Relaxed point defects in FeCr6Mn5N12 (P4/mmm)

Each is one defect in a periodic cell, named by the atoms that it adds and removes. Nearby atoms may have rearranged, and its site needn't be the most stable one. Unless it was free, the lattice is the bulk crystal's, which may come from another functional.

One N vacancy (Cr48Fe8Mn40N95, net moment 0.8 μB), relaxed in r2SCAN:
191
Lattice="0 0 24.9988 5.8803 -5.8803 -24.9988 14.6984 -2.9426 -24.9988" pbc="T T T"
Cr 16.17 -7.352 -39.582
N 16.169 -7.352 -37.498
Cr 13.23 -7.351 -35.414
Cr 16.17 -7.352 -35.414
N 16.17 -7.351 -33.32
Mn 14.699 -5.882 -33.324
Cr 16.169 -7.352 -31.22
N 11.76 -5.881 -31.22
N 14.699 -5.882 -31.224
N 16.167 -7.354 -29.155
N 19.104 -7.354 -29.156
N 13.23 -7.347 -29.156
N 16.168 -4.417 -29.156
Mn 11.762 -5.879 -29.143
Mn 14.699 -5.882 -29.142
Mn 17.636 -5.885 -29.143
Cr 19.112 -7.357 -27.062
N 8.811 -5.873 -27.097
N 11.763 -5.878 -27.095
N 14.699 -5.882 -27.113
N 17.635 -5.886 -27.095
Cr 16.164 -4.41 -27.062
Cr 16.164 -7.357 -27.043
Cr 13.234 -4.407 -27.043
N 16.206 -7.316 -24.999
Fe 11.703 -5.938 -24.999
Fe 14.699 -5.882 -24.999
Fe 8.758 -5.819 -24.999
N 13.192 -4.449 -24.999
Cr 16.164 -7.357 -22.955
Cr 13.234 -4.407 -22.955
Cr 19.112 -7.357 -22.935
N 5.887 -5.874 -22.873
N 8.811 -5.873 -22.901
N 11.763 -5.878 -22.902
N 14.699 -5.882 -22.885
N 17.635 -5.886 -22.902
Cr 10.286 -4.407 -22.935
Cr 16.164 -4.41 -22.935
Mn 8.821 -5.882 -20.851
Mn 11.762 -5.879 -20.855
Mn 14.699 -5.882 -20.856
Mn 17.636 -5.885 -20.855
Mn 11.759 -2.942 -20.856
N 16.167 -7.354 -20.843
N 19.104 -7.354 -20.842
N 13.23 -7.347 -20.842
N 7.35 -4.411 -20.824
N 10.294 -4.411 -20.842
N 13.231 -4.41 -20.843
N 16.168 -4.417 -20.842
Mn 14.688 -2.953 -20.844
Cr 16.169 -7.352 -18.777
N 8.82 -5.881 -18.758
N 11.76 -5.881 -18.777
N 14.699 -5.882 -18.774
Cr 7.35 -4.411 -18.769
Cr 10.289 -4.413 -18.774
Cr 13.229 -4.412 -18.777
N 11.759 -2.942 -18.774
N 14.698 -2.943 -18.76
N 16.17 -7.351 -16.678
Mn 8.821 -5.882 -16.671
Mn 11.76 -5.881 -16.673
Mn 14.699 -5.882 -16.673
N 4.411 -4.41 -16.678
N 7.35 -4.411 -16.675
N 10.288 -4.412 -16.678
N 13.228 -4.413 -16.678
Mn 8.821 -2.94 -16.671
Mn 11.759 -2.942 -16.673
Mn 14.697 -2.944 -16.671
Cr 13.23 -7.351 -14.583
N 8.82 -5.881 -14.587
N 11.759 -5.882 -14.58
N 14.699 -5.882 -14.583
Cr 4.41 -4.41 -14.583
Cr 7.35 -4.411 -14.584
Cr 10.29 -4.411 -14.583
Cr 13.228 -4.413 -14.584
N 5.88 -2.941 -14.587
N 8.819 -2.941 -14.587
N 11.759 -2.942 -14.583
N 13.227 -7.35 -12.499
Mn 5.881 -5.88 -12.499
Mn 8.82 -5.881 -12.499
Mn 11.76 -5.881 -12.499
Mn 14.699 -5.882 -12.499
N 4.409 -4.408 -12.499
N 7.35 -4.411 -12.499
N 10.291 -4.414 -12.499
N 13.229 -4.412 -12.499
Mn 2.94 -2.941 -12.499
Mn 5.879 -2.94 -12.499
Mn 8.819 -2.942 -12.499
Mn 11.759 -2.942 -12.499
N 8.82 -5.881 -10.412
N 11.759 -5.882 -10.419
N 14.699 -5.882 -10.416
Cr 4.41 -4.41 -10.415
Cr 7.35 -4.411 -10.415
Cr 10.29 -4.411 -10.415
Cr 13.228 -4.413 -10.415
N 2.94 -2.94 -10.419
N 5.88 -2.941 -10.412
N 8.819 -2.941 -10.412
N 11.759 -2.942 -10.416
Mn 8.821 -5.882 -8.327
Mn 11.76 -5.881 -8.326
N 4.411 -4.41 -8.321
N 7.35 -4.411 -8.323
N 10.288 -4.412 -8.321
N 13.228 -4.413 -8.321
Mn 2.94 -2.941 -8.326
Mn 5.879 -2.94 -8.327
Mn 8.821 -2.94 -8.328
Mn 11.759 -2.942 -8.325
Mn 14.697 -2.944 -8.328
N 4.41 -1.471 -8.322
N 7.349 -1.472 -8.321
N 8.82 -5.881 -6.241
Cr 4.411 -4.409 -6.225
Cr 7.35 -4.411 -6.23
Cr 10.289 -4.413 -6.225
Cr 13.229 -4.412 -6.222
N 2.94 -2.94 -6.222
N 5.879 -2.94 -6.241
N 8.82 -2.941 -6.239
N 11.759 -2.942 -6.225
N 14.698 -2.943 -6.239
Cr 1.472 -1.47 -6.225
Cr 4.41 -1.471 -6.224
Cr 7.348 -1.472 -6.225
N 7.35 -4.411 -4.175
N 10.294 -4.411 -4.157
N 13.231 -4.41 -4.156
Mn 14.688 -2.953 -4.154
Mn 8.83 -2.931 -4.154
N 4.41 -1.471 -4.162
Mn 8.821 -5.882 -4.147
Mn 5.879 -2.94 -4.147
Mn 11.759 -2.942 -4.143
Cr 7.35 -4.411 -2.151
N 5.887 -5.874 -2.126
Cr 10.286 -4.407 -2.063
N 5.888 -2.949 -2.098
N 8.813 -2.948 -2.126
N 11.759 -2.942 -2.114
Cr 4.41 -1.471 -2.076
Cr 7.354 -1.474 -2.063
Fe 5.938 -5.823 0
N 4.588 -4.4 0
N 10.112 -4.422 0
Fe 5.941 -3.003 0
Fe 8.762 -2.999 0
Fe 2.997 -2.883 0
Fe 11.759 -2.942 0
N 7.339 -1.649 0
N 4.41 -1.471 0
N 1.48 -1.292 0
N 5.888 -2.949 2.098
N 8.813 -2.948 2.126
N 11.759 -2.942 2.114
Cr 4.41 -1.471 2.076
Cr 7.354 -1.474 2.063
Cr 7.35 -4.411 2.151
Mn 5.879 -2.94 4.147
Mn 8.83 -2.931 4.154
N 4.41 -1.471 4.162
Cr 4.411 -4.409 6.225
N 2.94 -2.94 6.222
N 5.879 -2.94 6.241
N 8.82 -2.941 6.239
Cr 1.472 -1.47 6.225
Cr 4.41 -1.471 6.224
Cr 7.348 -1.472 6.225
Mn 2.94 -2.941 8.326
Mn 5.879 -2.94 8.327
N 1.47 -1.469 8.321
N 4.41 -1.471 8.322
N 7.349 -1.472 8.321
N 2.94 -2.94 10.419
Cr 1.47 -1.471 10.415
Cr 4.41 -1.471 10.415
N 0 0 10.412
N 1.472 -1.472 12.499
N 4.41 -1.471 12.499
Cr 1.47 -1.471 14.583
Cr 4.41 -1.471 14.584
N 0 0 14.587
N 1.47 -1.469 16.678
